Relaxed point defects in Mg2TeSe (R3m)

Each is one defect in a periodic cell, named by the atoms that it adds and removes. Nearby atoms may have rearranged, and its site needn't be the most stable one. Unless it was free, the lattice is the bulk crystal's, which may come from another functional.

One interstitial Ar atom (ArMg32Se16Te16), relaxed in r2SCAN+rVV10 with the lattice free:
65
Lattice="-8.7768 -5.0673 -7.1804 0 -10.1345 7.1804 -17.5535 -10.1345 7.1804" pbc="T T T"
Ar -8.777 -7.601 -2.991
Te -13.17 -10.137 -1.059
Te -8.777 -10.221 -0.974
Te -17.554 -10.147 -1.05
Te -6.508 -6.291 -0.974
Mg -21.93 -15.195 -0.004
Mg -17.554 -15.203 0.016
Mg -13.177 -15.195 -0.004
Mg -8.777 -15.173 -0.017
Mg -15.358 -11.401 0.016
Mg -11.007 -11.427 0.038
Mg -2.219 -3.815 -0.017
Mg -8.777 -7.601 0.064
Se -8.777 -15.075 2.532
Se -2.304 -3.864 2.532
Se -21.891 -15.172 2.572
Se -17.554 -15.19 2.59
Se -13.216 -15.172 2.572
Se -19.737 -11.407 2.59
Se -15.37 -11.407 2.59
Se -10.995 -11.386 2.605
Se -6.559 -11.386 2.605
Se -13.163 -7.629 2.605
Se -8.777 -7.601 2.624
Se -4.39 -7.629 2.605
Mg -19.724 -16.468 3.336
Mg -15.383 -16.468 3.336
Mg -24.043 -16.415 3.32
Mg -11.064 -16.415 3.32
Mg -13.178 -12.648 3.336
Mg -8.777 -12.606 3.32
Mg -15.348 -8.889 3.336
Mg -10.974 -8.869 3.344
Mg -6.58 -8.869 3.344
Mg -4.443 -5.099 3.32
Mg -17.554 -12.668 3.358
Te -21.937 -20.272 6.122
Te -19.736 -16.481 6.115
Te -15.371 -16.481 6.115
Te -13.16 -12.652 6.115
Te -8.777 -12.663 6.122
Te -4.394 -12.652 6.115
Te -15.343 -8.871 6.115
Te -10.96 -8.862 6.131
Te -6.593 -8.862 6.131
Te -2.211 -8.871 6.115
Te -11.046 -16.425 6.206
Te -17.554 -12.668 6.153
Mg -24.1 -21.561 7.219
Mg -19.749 -21.535 7.196
Mg -21.902 -17.754 7.219
Mg -13.205 -17.754 7.219
Mg -17.554 -17.75 7.177
Mg -15.334 -13.949 7.164
Mg -10.975 -13.891 7.219
Mg -6.579 -13.891 7.219
Se -15.25 -13.998 9.712
Se -17.554 -17.795 9.752
Se -10.946 -13.922 9.785
Se -6.608 -13.922 9.785
Mg -21.929 -22.782 10.517
Mg -19.759 -19.024 10.517
Mg -17.554 -15.309 10.5
Mg -13.111 -15.233 10.501
Mg -8.777 -15.199 10.524
